Relaxed structures from a DFT study of the aqueous cleavage of the Ge-N bond of Ge(OH)3-NHGeH3 (a cluster model of germanium oxynitride) by HF; 3 further explicit waters

They can include metastable forms and fragments. Learned potentials proposed many of the starting structures.

The reactants' complex (1 F, 2 Ge, 14 H, 1 N and 6 O atoms, singlet), relaxed in B3LYP-D4 in a continuum of water:
24
pbc="F F F"
O -0.165 -2.287 1.358
Ge -0.263 -0.579 1.755
O 1.27 0.286 1.759
O -1.121 -0.32 3.278
N -1.431 0.27 0.488
Ge -1.476 2.233 0.352
F 1.039 -2.542 -0.849
O 1.394 1.135 -2.345
O 2.632 -0.482 -0.397
O -0.506 -0.811 -1.96
H 0.327 -2.44 0.481
H 1.835 0.029 0.967
H -0.626 -0.638 4.051
H 2.113 -1.307 -0.589
H -0.049 2.618 -0.024
H -2.509 2.481 -0.747
H -1.905 2.695 1.743
H 0.643 0.497 -2.301
H -1.181 -0.114 -0.458
H 1.062 1.935 -1.91
H -2.388 -0.058 0.676
H 2.325 0.152 -1.085
H 0.064 -1.557 -1.607
H -1.084 -1.196 -2.635

The products' complex (1 F, 2 Ge, 14 H, 1 N and 6 O atoms, singlet), relaxed in B3LYP-D4 in a continuum of water:
24
pbc="F F F"
O 0.731 -1.596 0.666
Ge -0.613 -0.812 1.611
O -1.909 -1.357 0.393
O -1.048 0.915 1.265
N 1.455 0.239 -1.425
Ge 2.819 1.326 -0.549
F 0.692 -0.177 2.839
O -1.387 -1.732 2.962
O -0.975 1.705 -1.396
O -2.452 -0.528 -2.111
H 1.557 -1.52 1.171
H -2.28 -0.857 -1.188
H -0.477 1.495 1.794
H 1.192 -0.555 -0.804
H 2.113 1.849 0.699
H 3.958 0.348 -0.263
H 3.162 2.404 -1.576
H 0.585 0.803 -1.574
H -0.864 -1.618 3.77
H 1.771 -0.133 -2.327
H -3.413 -0.415 -2.165
H -2.026 -2.318 0.423
H -1.566 1.018 -1.783
H -1.025 1.515 -0.43

An intermediate (1 F, 2 Ge, 14 H, 1 N and 6 O atoms, singlet), relaxed in B3LYP-D4 in a continuum of water:
24
pbc="F F F"
O -1.991 -1.473 1.686
Ge -0.33 -0.899 1.296
O 0.416 0.449 2.248
O 0.591 -1.604 -0.089
N -1.139 0.451 0.058
Ge -2.396 -0.144 -1.297
F 0.419 -2.156 2.457
O 0.931 1.956 -1.452
O 1.173 -0.585 -2.56
O 2.392 1.851 0.916
H -1.954 -2.21 2.317
H 0.855 0.087 3.036
H 1.139 -2.349 0.206
H -1.623 1.141 0.644
H -2.233 0.85 -2.451
H -3.769 -0.066 -0.629
H -1.983 -1.566 -1.671
H -0.387 0.984 -0.421
H 1.53 1.961 -0.672
H 1.124 1.111 -1.919
H 1.695 1.382 1.434
H 0.986 -1.008 -1.687
H 2.487 2.715 1.345
H 2.066 -0.878 -2.796
